Relaxed surfaces of NdPdGa3 (I-4m2)

Miller indices refer to the conventional cell with roughly a = 4.2 Å, c = 10.7 Å. A slab's termination, or an adsorbate's site, needn't be the most stable one. Unless it was free, the lattice is the bulk crystal's, which may come from another functional.

A (001) slab (12 Ga, 4 Nd and 4 Pd atoms), relaxed in RPBE with the first 6 atoms held:
20
Lattice="4.2816 0 0 0 8.5632 0 0 0 26.4443" pbc="T T F"
Ga 0 0 11.963
Ga 0 4.282 11.963
Nd 2.141 2.141 13.222
Nd 2.141 6.422 13.222
Ga 0 0 14.481
Ga 0 4.282 14.481
Nd 0 0 8.273
Ga 2.141 2.231 8.882
Ga 2.141 6.332 8.882
Pd 2.141 0 10.547
Ga 0 2.219 10.478
Pd 2.141 4.282 10.48
Ga 0 6.344 10.478
Ga 2.141 0 15.876
Pd 0 2.186 15.986
Ga 2.141 4.282 15.985
Pd 0 6.377 15.986
Ga 2.141 2.15 17.562
Ga 2.141 6.413 17.562
Nd 0 0 18.243

A (001) slab with C added as an adsorbate (1 C, 24 Ga, 8 Nd and 8 Pd atoms), relaxed in RPBE with the first 26 atoms held:
41
Lattice="8.5632 0 0 0 8.5632 0 0 0 26.4443" pbc="T T F"
Nd 0 0 6.951
Nd 4.282 0 6.951
Ga 2.141 2.15 7.632
Ga 6.422 2.15 7.632
Ga 2.141 6.413 7.632
Ga 6.422 6.413 7.632
Pd 0 2.186 9.208
Pd 4.282 2.186 9.208
Ga 2.141 4.282 9.21
Ga 6.422 4.282 9.21
Pd 0 6.377 9.208
Pd 4.282 6.377 9.208
Ga 2.141 0 9.318
Ga 6.422 0 9.318
Ga 0 0 10.713
Ga 4.282 0 10.713
Ga 0 4.282 10.713
Ga 4.282 4.282 10.713
Nd 2.141 2.141 11.972
Nd 6.422 2.141 11.972
Nd 2.141 6.422 11.972
Nd 6.422 6.422 11.972
Ga 0 0 13.231
Ga 4.282 0 13.231
Ga 0 4.282 13.231
Ga 4.282 4.282 13.231
Pd 6.422 0.124 14.613
Pd 2.141 8.352 14.589
Pd 6.422 4.283 14.693
Ga 4.48 2.216 14.767
Ga 8.365 2.216 14.767
Pd 2.141 4.323 14.753
Ga 4.303 6.354 14.767
Ga 8.542 6.354 14.767
Ga 2.141 1.986 16.013
Ga 6.422 6.153 16.417
Ga 2.141 6.405 16.418
Ga 6.422 2.544 16.6
C 2.141 8.547 16.888
Nd 4.488 0.024 17.062
Nd 8.356 0.024 17.062

A (001) slab with C added as an adsorbate (1 C, 24 Ga, 8 Nd and 8 Pd atoms), relaxed in RPBE with the first 26 atoms held:
41
Lattice="8.5632 0 0 0 8.5632 0 0 0 26.4443" pbc="T T F"
Nd 0 0 6.951
Nd 4.282 0 6.951
Ga 2.141 2.15 7.632
Ga 6.422 2.15 7.632
Ga 2.141 6.413 7.632
Ga 6.422 6.413 7.632
Pd 0 2.186 9.208
Pd 4.282 2.186 9.208
Ga 2.141 4.282 9.21
Ga 6.422 4.282 9.21
Pd 0 6.377 9.208
Pd 4.282 6.377 9.208
Ga 2.141 0 9.318
Ga 6.422 0 9.318
Ga 0 0 10.713
Ga 4.282 0 10.713
Ga 0 4.282 10.713
Ga 4.282 4.282 10.713
Nd 2.141 2.141 11.972
Nd 6.422 2.141 11.972
Nd 2.141 6.422 11.972
Nd 6.422 6.422 11.972
Ga 0 0 13.231
Ga 4.282 0 13.231
Ga 0 4.282 13.231
Ga 4.282 4.282 13.231
Pd 6.422 8.325 14.615
Ga 0.015 2.205 14.721
Ga 4.266 2.205 14.721
Pd 2.141 4.202 14.655
Pd 6.422 4.183 14.716
Ga 4.495 6.344 14.703
Ga 8.349 6.344 14.703
Pd 2.141 0.396 14.781
Ga 2.141 6.436 15.898
Ga 6.422 2.097 16.257
Ga 2.141 2.648 16.577
Ga 6.422 6.054 16.556
Nd 4.286 8.487 17.048
Nd 8.559 8.487 17.048
C 2.141 0.81 17.212

A (001) slab with C added as an adsorbate (1 C, 24 Ga, 8 Nd and 8 Pd atoms), relaxed in RPBE with the first 26 atoms held:
41
Lattice="8.5632 0 0 0 8.5632 0 0 0 26.4443" pbc="T T F"
Nd 0 0 7.023
Nd 4.282 0 7.023
Ga 2.141 2.231 7.632
Ga 6.422 2.231 7.632
Ga 2.141 6.332 7.632
Ga 6.422 6.332 7.632
Ga 0 2.219 9.228
Ga 4.282 2.219 9.228
Pd 2.141 4.282 9.23
Pd 6.422 4.282 9.23
Ga 0 6.344 9.228
Ga 4.282 6.344 9.228
Pd 2.141 0 9.297
Pd 6.422 0 9.297
Ga 0 0 10.713
Ga 4.282 0 10.713
Ga 0 4.282 10.713
Ga 4.282 4.282 10.713
Nd 2.141 2.141 11.972
Nd 6.422 2.141 11.972
Nd 2.141 6.422 11.972
Nd 6.422 6.422 11.972
Ga 0 0 13.231
Ga 4.282 0 13.231
Ga 0 4.282 13.231
Ga 4.282 4.282 13.231
Ga 2.141 3.94 14.636
Ga 2.141 0.369 14.726
Pd 4.566 6.403 14.663
Pd 8.278 6.403 14.663
Ga 6.422 8.493 14.664
Pd 0.112 2.166 14.799
Pd 4.17 2.166 14.799
Ga 6.422 4.35 14.753
Ga 2.141 6.16 15.73
Ga 6.422 2.186 16.154
Ga 6.422 6.388 16.53
C 2.141 7.924 16.583
Ga 2.141 2.389 16.737
Nd 4.313 0.031 17.103
Nd 8.532 0.031 17.103

A (001) slab (24 Ga, 8 Nd and 8 Pd atoms), relaxed in RPBE with the first 26 atoms held:
40
Lattice="8.5632 0 0 0 8.5632 0 0 0 26.4443" pbc="T T F"
Nd 0 0 6.951
Nd 4.282 0 6.951
Ga 2.141 2.15 7.632
Ga 6.422 2.15 7.632
Ga 2.141 6.413 7.632
Ga 6.422 6.413 7.632
Pd 0 2.186 9.208
Pd 4.282 2.186 9.208
Ga 2.141 4.282 9.21
Ga 6.422 4.282 9.21
Pd 0 6.377 9.208
Pd 4.282 6.377 9.208
Ga 2.141 0 9.318
Ga 6.422 0 9.318
Ga 0 0 10.713
Ga 4.282 0 10.713
Ga 0 4.282 10.713
Ga 4.282 4.282 10.713
Nd 2.141 2.141 11.972
Nd 6.422 2.141 11.972
Nd 2.141 6.422 11.972
Nd 6.422 6.422 11.972
Ga 0 0 13.231
Ga 4.282 0 13.231
Ga 0 4.282 13.231
Ga 4.282 4.282 13.231
Pd 6.422 0.084 14.65
Pd 2.141 8.467 14.649
Ga 4.347 2.226 14.722
Ga 8.497 2.226 14.722
Pd 2.141 4.303 14.709
Pd 6.422 4.262 14.711
Ga 0.057 6.337 14.723
Ga 4.224 6.337 14.723
Ga 2.141 2.192 16.209
Ga 6.422 6.363 16.227
Ga 6.422 2.276 16.405
Ga 2.141 6.286 16.404
Nd 0 -0.001 16.913
Nd 4.282 -0.001 16.913
